Relaxed structures: amorphous Hf51Ti32Sr17 oxide

A learned potential made each cell by melting and quenching, and DFT then relaxed it at 0 K.

A cell of the glass, with its volume free (Hf18O64Sr6Ti11), relaxed in r2SCAN+rVV10:
99
Lattice="10.7244 0 0 0 10.7244 0 0 0 10.7244" pbc="T T T"
O 0.75 2.328 0.051
Hf 8.639 5.801 0.14
O 5.17 6.771 0.071
Hf 6.652 8.387 0.295
O 0.125 8.434 0.581
Ti 1.484 6.771 0.676
O 2.739 8.197 0.687
Hf 5.679 0.89 0.847
Ti 2.359 1.394 0.952
Hf 5.379 4.945 0.986
O 5.869 2.921 1.068
Ti 10.709 3.78 1.08
O 3.131 3.012 1.242
Sr 9.508 0.588 1.325
O 10.372 5.686 1.267
O 8.354 7.573 1.283
O 2.437 5.421 1.413
O 7.102 10.147 1.429
O 9.233 3.078 1.577
O 3.835 0.474 1.768
O 7.202 5.427 2.023
O 1.235 0.812 2.278
O 6.009 7.999 2.286
Ti 10.096 7.977 2.295
Ti 2.819 4.107 2.7
O 0.94 3.618 2.82
O 0.973 7.263 2.787
O 4.566 5.053 2.876
O 6.006 1.018 2.98
O 10.118 9.58 2.996
Ti 7.395 6.945 3.096
Sr 2.325 9.165 3.106
Ti 6.244 9.714 3.11
Sr 7.449 3.141 3.249
Ti 4.256 0.936 3.846
O 3.194 2.46 3.755
O 9.098 7.108 3.753
O 4.566 9.733 3.834
Hf 1.058 1.789 4.137
O 9.737 1.928 4.114
Sr 0.17 5.5 4.428
O 7.242 9.117 4.381
O 6.559 6.356 4.613
O 2.711 4.86 4.663
O 2.567 0.369 4.848
Hf 4.509 5.733 4.863
O 8.787 4.341 5.041
O 5.733 4.146 5.32
Sr 9.379 9.557 5.323
O 5.107 0.959 5.441
O 3.761 7.511 5.42
O 7.604 2.171 5.627
O 0.92 3.158 5.627
O 0.307 0.497 5.689
Ti 9.346 2.621 5.851
O 1.553 8.793 5.918
Hf 7.442 5.276 6.223
Sr 5.363 9.255 6.201
Hf 5.793 2.475 6.443
Ti 1.751 10.523 6.431
Hf 2.397 4.037 6.717
O 1.21 5.925 6.776
O 9.033 6.268 7.021
O 3.864 5.527 7.058
O 6.455 6.907 7.131
Hf 2.551 7.401 7.062
O 3.825 2.655 7.29
O 7.408 9.637 7.303
O 9.77 3.751 7.441
O 9.323 1.397 7.497
O 9.869 8.872 7.596
O 3.674 10.477 7.688
O 6.502 4.251 7.789
O 1.53 1.249 7.9
O 6.533 1.567 8.039
Hf 8.132 7.848 8.045
Hf 10.611 5.45 8.33
O 1.387 3.859 8.405
O 4.106 7.748 8.424
O 1.727 8.854 8.537
Hf 8.07 0.297 8.639
Ti 3.331 1.254 8.554
Hf 5.309 6.074 8.733
Hf 0 2.329 8.774
O 9.616 6.96 9.411
Hf 10.613 9.058 9.405
Hf 6.254 2.997 9.545
O 10.081 0.303 9.614
O 1.375 6.365 9.641
O 7.133 6.921 9.563
O 4.725 4.432 9.785
Hf 3.393 9.113 9.827
O 8.196 9.23 9.752
O 4.62 1.68 9.875
O 9.923 4.271 9.936
O 2.527 0.245 10.142
O 7.402 1.358 10.336
O 7.196 4.541 10.41
O 5.254 9.744 10.38

A cell of the glass, with its volume free (Hf18O64Sr6Ti11), relaxed in r2SCAN+rVV10:
99
Lattice="10.9891 0 0 0 10.9891 0 0 0 10.9891" pbc="T T T"
O 10.018 0.235 0.047
O 6.877 3.925 0.027
Hf 10.386 9.159 0.004
Ti 6.643 2.123 0.221
Hf 3.26 5.437 0.165
Ti 6.569 5.715 0.279
O 3.189 10.577 0.771
Ti 3.646 1.767 0.853
O 1.266 8.883 0.934
O 3.477 3.566 1.126
O 1.176 5.085 1.08
O 8.032 1.39 1.29
O 10.708 2.561 1.339
O 10.085 7.365 1.324
O 5.049 5.743 1.431
O 7.695 6.18 1.531
O 2.889 6.966 1.607
Ti 9.952 0.924 1.744
O 5.731 1.969 1.913
Hf 8.133 8.181 1.924
O 9.629 9.682 1.942
Hf 0.861 6.955 2.034
O 6.088 7.873 2.541
Hf 2.197 10.202 2.513
O 3.092 1.242 2.622
Ti 4.374 7.132 2.632
O 7.066 10.036 2.564
O 0.444 0.233 2.721
Ti 7.055 0.908 2.874
Sr 1.187 3.496 3.115
Sr 6.02 4.189 3.192
O 3.902 8.991 3.29
O 1.036 8.632 3.361
O 8.957 0.564 3.48
Ti 5.718 9.362 3.728
O 0.708 5.9 3.793
Hf 10.308 9.553 3.878
O 5.424 0.255 3.983
O 8.73 8.184 3.981
O 4.076 6.155 4.078
O 7.325 2.242 4.204
Ti 3.81 1.163 4.453
O 2.229 10.902 4.597
O 6.703 5.787 4.824
O 4.837 2.806 4.934
O 2.386 2.515 4.988
O 10.639 2.509 5.067
O 6.083 8.41 5.227
Hf 8.94 1.392 5.397
O 10.318 10.809 5.432
Ti 0.159 6.43 5.47
O 9.473 5.795 5.648
Hf 7.936 7.132 5.648
O 10.944 8.252 5.651
Hf 0.991 1.13 5.782
Hf 5.025 6.365 5.891
Ti 6.378 2.17 6.016
O 7.176 0.59 6.297
O 3.966 0.765 6.26
Sr 2.959 9.401 6.438
O 7.809 3.156 6.529
Hf 3.559 2.988 6.653
O 4.143 4.849 6.777
O 0.892 5.552 6.9
O 6.595 6.463 7.242
O 9.725 1.385 7.307
Sr 10.206 3.8 7.264
O 4.228 7.624 7.265
O 8.897 8.008 7.287
O 1.037 10.704 7.261
O 1.824 2.192 7.464
O 5.313 2.506 7.57
Hf 10.79 9.039 7.634
O 1.448 7.992 7.813
Sr 6.639 4.274 8.439
Sr 5.587 0.182 8.501
O 6.673 8.967 8.589
Hf 0.975 6.277 8.886
Hf 5.364 7.39 8.871
O 9.307 9.938 8.874
O 3.261 10.553 8.91
Hf 1.666 0.785 9
Ti 8.205 8.216 9.078
Hf 9.297 0.911 9.181
O 10.914 2.089 9.427
O 10.427 7.708 9.392
O 10.582 4.83 9.486
O 7.506 1.638 9.554
O 2.158 4.564 9.636
O 0.84 10.023 9.681
O 7.252 6.642 9.752
O 4.906 5.626 9.865
O 2.301 7.07 10.161
O 4.607 8.476 10.315
Hf 2.746 9.154 10.378
O 5.02 1.547 10.537
O 2.165 1.901 10.652
Hf 0.647 3.574 10.654
O 8.297 8.742 10.935

A cell of the glass, with its volume free (Hf18O66Sr6Ti12), relaxed in r2SCAN+rVV10:
102
Lattice="10.9833 0 0 0 10.9833 0 0 0 10.9833" pbc="T T T"
O 1.555 7.113 0.29
O 4.073 0.394 0.421
O 1.545 9.958 0.522
Sr 9.715 2.756 0.617
O 10.145 7.952 0.622
O 7.211 1.193 0.949
Sr 2.825 2.488 0.922
Hf 6.36 3.052 1.072
O 4.82 8.608 1.122
O 10.679 4.998 1.166
O 7.726 9.197 1.304
Ti 0.881 8.521 1.486
O 5.913 5.106 1.744
Hf 3.636 10.036 1.807
Ti 8.185 10.952 1.863
Hf 6.111 7.317 2.02
O 8.138 6.58 2.185
O 2.746 4.482 2.311
O 9.586 1.01 2.387
O 0.639 2.599 2.39
O 4.85 2.715 2.408
O 7.915 3.307 2.524
O 2.406 8.635 2.59
O 10.935 9.636 2.743
Hf 0.829 4.621 2.778
O 2.544 0.665 2.85
O 4.326 6.798 2.909
Hf 0.452 0.669 3.114
Ti 7.938 5.046 3.112
O 4.969 10.768 3.064
Hf 4.536 4.784 3.263
O 1.065 6.655 3.268
O 7.666 10.708 3.59
O 6.729 8.155 3.764
Hf 4.174 1.534 3.944
Ti 2.718 7.273 3.944
Sr 9.479 7.966 3.965
O 9.615 5.078 4.091
O 6.563 5.197 4.249
Hf 6.005 9.788 4.516
Sr 8.412 1.901 4.579
O 4.067 8.868 4.745
O 4.438 3.425 4.774
O 0.977 4.045 4.753
O 3.319 5.675 4.844
O 10.715 0.851 4.92
O 5.784 0.984 5.047
O 2.803 1.743 5.445
O 1.795 7.796 5.599
Ti 10.573 4.875 5.723
Hf 2.778 3.916 5.9
O 9.645 9.113 6.224
O 10.194 6.59 6.408
O 9.72 3.487 6.48
O 6.658 9.985 6.505
Sr 6.044 5.587 6.568
Hf 3.278 8.91 6.579
O 1.605 10.27 6.564
Hf 10.563 10.829 6.652
O 6.938 2.748 6.817
O 1.303 5.202 6.873
Hf 5.981 0.998 7.028
O 5.028 7.837 7.017
O 4.223 10.684 7.097
O 8.761 0.782 7.173
Ti 1.177 6.927 7.181
Hf 2.502 0.962 7.305
O 4.123 4.399 7.345
O 1.986 2.923 7.528
O 7.475 7.391 7.582
Ti 8.443 3.127 7.794
Hf 9.388 7.986 7.896
Ti 6.264 8.76 7.888
O 2.624 7.631 8.045
O 0.476 1.144 8.131
O 4.412 1.841 8.192
O 7.845 4.762 8.226
O 10.324 9.903 8.593
O 0.132 7.277 8.715
O 6.549 0.349 8.906
Ti 1.068 3.132 9.116
Ti 4.332 3.74 9.054
Hf 8.567 0.214 9.155
O 2.584 10.959 9.17
O 8.734 2.238 9.341
O 5.059 9.168 9.313
O 5.407 5.276 9.428
O 8.056 9.107 9.353
O 10.891 4.413 9.451
Hf 4.576 0.1 9.579
O 2.666 3.926 9.834
O 8.929 6.603 9.809
Ti 7.255 5.508 9.853
Hf 0.625 10.944 9.934
Sr 3.846 7.192 10.196
O 0.888 1.905 10.519
O 5.1 2.782 10.505
Hf 10.874 6.228 10.578
O 9.731 0.134 10.814
O 7.669 4.193 10.919
O 6.74 7.091 10.931
Ti 8.321 8.117 10.957

A cell of the glass, with its volume free (Hf18O64Sr6Ti11), relaxed in r2SCAN+rVV10:
99
Lattice="10.8007 0 0 0 10.8007 0 0 0 10.8007" pbc="T T T"
O 5.318 2.647 0.092
Hf 0.985 7.529 0.13
O 0.931 1.214 0.211
Ti 0.945 3.213 0.154
O 5.773 9.115 0.429
Sr 9.434 0.262 0.486
O 1.327 5.406 0.665
O 7.389 6.715 0.667
O 2.338 8.998 0.68
O 9.851 7.374 0.858
O 7.728 2.211 1.056
Ti 1.779 10.725 1.239
O 3.77 6.939 1.336
O 9.546 4.579 1.456
O 0.282 9.842 1.738
Hf 5.687 5.984 1.883
O 1.085 3.266 2.041
O 5.428 0.544 2.057
Hf 5.735 2.707 2.135
O 4.339 4.302 2.103
Ti 6.494 9.645 2.161
O 8.318 9.606 2.233
O 1.11 7.381 2.307
O 6.92 4.473 2.464
Hf 0.385 5.272 2.635
O 6.298 7.859 2.594
O 9.798 1.441 2.737
Hf 8.676 3.111 2.659
Hf 9.977 8.317 2.688
O 2.268 0.657 2.903
Ti 2.89 7.231 3.053
O 3.791 9.135 3.279
Ti 4.191 0.274 3.508
O 2.215 5.456 3.529
O 9.803 6.528 3.544
O 4.387 2.261 3.572
O 4.533 6.446 3.737
Hf 0.674 2.083 3.765
O 7.219 2.314 3.791
O 10.201 3.833 3.906
Ti 3.483 4.001 4.009
O 6.162 10.021 3.977
Hf 5.383 8.152 4.422
O 10.439 9.278 4.437
Sr 8.541 0.106 4.55
O 2.104 3.036 4.765
O 2.197 7.806 4.863
O 7.051 7.545 5.245
O 4.358 0.449 5.318
Sr 8.476 5.491 5.307
O 10.557 1.413 5.461
O 4.322 4.208 5.517
Ti 1.08 9.002 5.515
Sr 5.961 2.369 5.913
O 4.643 8.251 6.338
O 2.044 10.372 6.354
O 8.082 1.185 6.652
Hf 4.135 10.219 7.006
O 9.622 3.567 7.112
O 6.437 5.789 7.057
O 9.716 6.372 7.085
O 8.277 8.887 7.099
Ti 9.961 1.768 7.169
Hf 6.585 7.8 7.201
O 0.725 8.353 7.185
Sr 2.699 3.08 7.256
Sr 2.865 6.771 7.283
O 1.317 4.968 7.423
O 6.06 9.969 7.483
O 10.01 10.427 7.763
Ti 10.513 4.969 8.018
O 4.007 1.156 8.096
O 0.841 1.566 8.05
Hf 7.851 10.67 8.158
O 6.095 3.11 8.32
Hf 9.752 8.108 8.271
Hf 1.139 10.377 8.262
O 3.089 9.374 8.579
O 3.917 4.975 8.665
Hf 5.921 5.034 8.781
O 7.94 7.014 8.928
O 8.836 1.491 9.141
O 5.488 7.703 9.117
O 10.545 6.495 9.434
O 6.361 0.651 9.567
O 0.343 9.071 9.675
Ti 4.652 1.274 9.842
O 10.466 3.981 9.816
O 7.698 4.493 9.827
O 2.683 7.031 9.8
O 8.299 9.352 9.782
Hf 7.326 2.528 9.889
O 2.567 3.328 10.247
Ti 7.051 8.026 10.248
Hf 3.938 8.714 10.333
Hf 3.318 5.225 10.633
O 3.64 0.089 10.735
Hf 9.076 5.684 10.689
O 5.315 5.442 10.754

A cell of the glass, with its volume free (Hf18O64Sr6Ti11), relaxed in r2SCAN+rVV10:
99
Lattice="10.8388 0 0 0 10.8388 0 0 0 10.8388" pbc="T T T"
O 7.781 6.098 0.033
O 7.853 0.693 0.078
O 1.313 4.082 0.122
O 8.481 8.652 0.12
O 2.495 10.785 0.09
O 4.782 7.643 0.196
Ti 7.101 9.81 0.208
O 7.852 3.321 0.352
O 5.156 10.255 0.358
O 4.299 1.726 0.569
Hf 3.171 3.464 0.618
Hf 3.276 8.831 0.708
O 10.151 1.982 0.929
O 9.969 5.031 0.867
Sr 10.576 7.482 0.975
Sr 5.837 5.97 1.51
O 2.158 7.581 1.842
Sr 0.777 0.188 2.03
Hf 8.428 1.903 1.993
O 6.367 2.022 2.007
O 2.06 2.51 2.047
Hf 0.191 3.593 2.004
O 3.68 4.799 2.001
O 6.82 9.794 2.083
Hf 5.041 0.294 2.31
O 3.445 9.971 2.385
O 0.705 5.286 2.876
O 9.16 0.387 3.023
O 9.146 3.422 3.003
O 9.376 8.151 3.023
Hf 2.557 6.116 3.078
Hf 8.218 9.548 3.594
O 4.017 1.579 3.655
O 6.759 5.541 3.763
O 0.532 2.25 3.866
O 4.317 6.834 3.876
Ti 2.322 2.449 4.029
Sr 9.255 5.806 3.954
O 5.815 0.028 4.208
Sr 5.694 3.385 4.357
O 2.634 4.18 4.547
O 1.747 6.834 4.806
O 7.023 8.327 4.793
Hf 5.825 6.708 5.06
O 0.659 9.483 5.23
Ti 4.425 0.361 5.354
O 2.52 1.375 5.608
O 3.495 9.6 5.566
O 8.664 10.144 5.589
Ti 2.067 8.475 5.797
Sr 10.011 2.132 5.946
O 10.614 4.734 5.919
Hf 1.815 5.205 6.182
O 8.217 5.896 6.219
O 7.516 3.12 6.257
O 4.79 1.998 6.38
O 5.601 5.123 6.356
Ti 6.999 9.161 6.499
O 10.639 7.316 6.603
O 6.007 10.68 6.748
Hf 10.162 9.36 6.754
O 5.641 7.966 6.888
O 2.615 6.978 7.001
O 3.376 4.204 7.064
Ti 2.916 2.275 7.228
Ti 7.172 4.732 7.206
Ti 9.904 5.833 7.245
O 1.195 2.88 7.265
Hf 6.597 1.671 7.488
O 8.399 8.525 7.572
O 1.319 8.976 7.689
O 10.535 0.086 7.964
O 0.863 5.255 8.169
O 2.952 0.755 8.327
O 8.329 1.302 8.258
O 6.28 3.47 8.561
O 8.543 5.323 8.551
Hf 4.513 4.717 8.675
O 6.101 6.147 8.716
Hf 1.459 7.164 8.71
Hf 4.905 7.803 8.932
O 5.609 1.148 9.22
Ti 0.951 3.393 9.207
O 3.389 6.309 9.238
O 10.186 7.148 9.199
O 3.706 9.4 9.234
O 3.091 3.262 9.298
Hf 1.315 10.361 9.258
O 9.933 3.33 9.352
Hf 8.105 7.409 9.373
O 6.575 8.863 9.408
O 0.906 1.634 9.604
Hf 9.685 1.189 9.764
Ti 4.035 0.334 9.868
O 1.6 8.398 10.29
Ti 8.835 4.638 10.432
O 10.601 10.382 10.562
Hf 6.113 2.469 10.686
O 5.05 4.177 10.699

A cell of the glass, with its volume free (Hf18O66Sr6Ti12), relaxed in r2SCAN+rVV10:
102
Lattice="10.9229 0 0 0 10.9229 0 0 0 10.9229" pbc="T T T"
Ti 2.879 0.219 0.097
O 0.233 2.959 0.331
O 9.759 6.865 0.28
O 6.952 5.741 0.413
Hf 5.873 9.732 0.373
O 7.155 2.719 0.491
O 4.002 1.474 0.744
Hf 10.597 4.937 0.771
O 1.343 0.66 1.003
O 7.573 8.654 1.015
Hf 3.101 7.573 1.438
O 5.077 7.988 1.369
O 3.13 9.798 1.386
O 0.142 9.221 1.509
O 2.393 3.646 1.701
Hf 7.041 4.273 1.78
O 0.948 6.222 1.863
Ti 0.739 2.296 1.952
O 9 4.458 1.984
O 6.001 10.234 2.389
Hf 3.881 2.592 2.478
O 3.59 5.982 2.592
O 10.13 1.583 2.652
O 5.221 4.006 2.705
Hf 6.697 8.112 2.741
Hf 1.584 10.277 2.78
O 0.257 3.928 2.851
Hf 10.854 7.755 2.924
O 8.959 7.232 3.027
O 2.13 8.261 3.025
O 2.019 1.426 3.221
O 6.645 6.101 3.245
Hf 1.889 5.086 3.41
O 7.44 3.138 3.67
Hf 9.38 3.206 3.749
O 4.645 1.413 3.948
Ti 4.984 10.469 3.928
O 0.178 9.47 4.061
O 5.07 8.506 4.219
O 3.126 3.51 4.29
Hf 4.961 5.381 4.293
O 0.617 6.526 4.439
O 3.057 10.402 4.408
O 7.638 8.548 4.554
Hf 8.2 6.519 4.779
O 9.32 4.881 4.937
O 3.173 6.007 5.003
Hf 2.761 1.506 5.184
O 6.206 10.632 5.248
O 0.96 4.177 5.337
Sr 9.345 10.562 5.344
O 9.705 2.162 5.511
Sr 2.375 8.265 5.557
O 6.424 6.465 5.747
O 1.029 0.751 6.021
Sr 6.411 2.161 6.001
Ti 10.905 5.607 5.99
Hf 6.159 8.682 6.033
O 4.882 4.286 6.066
O 9.589 7.03 6.246
O 4.149 1.042 6.549
Hf 2.841 4.584 6.462
Ti 0.174 2.547 6.686
O 2.16 2.736 6.886
O 1.438 6.191 7.04
O 4.604 7.769 7.058
O 7.894 8.84 7.147
O 10.672 9.505 7.142
O 10.283 4.269 7.383
O 8.147 0.572 7.783
Ti 9.636 8.151 7.767
O 2.839 9.667 7.844
O 5.642 10.021 7.77
Hf 1.086 10.839 8.011
Ti 4.236 0.41 8.208
O 10.873 1.675 8.236
Sr 5.559 5.67 8.183
O 7.259 3.664 8.349
O 3.131 5.022 8.369
Ti 8.841 4.633 8.525
O 8.237 6.362 8.606
Ti 7.456 10.143 8.585
Ti 4.353 8.576 8.691
O 5.332 1.647 8.85
O 0.156 7.429 8.761
Ti 1.869 6.43 9.071
O 2.604 0.945 9.199
O 3.709 7.145 9.493
O 8.973 8.897 9.455
O 6.18 8.305 9.659
Ti 6.261 2.908 9.824
O 0.342 10.336 9.765
Sr 2.635 3.332 10.026
O 4.284 10.106 10.013
O 5.039 4.047 10.145
O 9.336 4.259 10.127
O 1.13 5.245 10.13
O 7.178 10.876 10.301
Sr 9.489 1.364 10.36
Hf 7.851 7.228 10.491
Hf 10.881 8.539 10.557
O 1.794 7.754 10.721
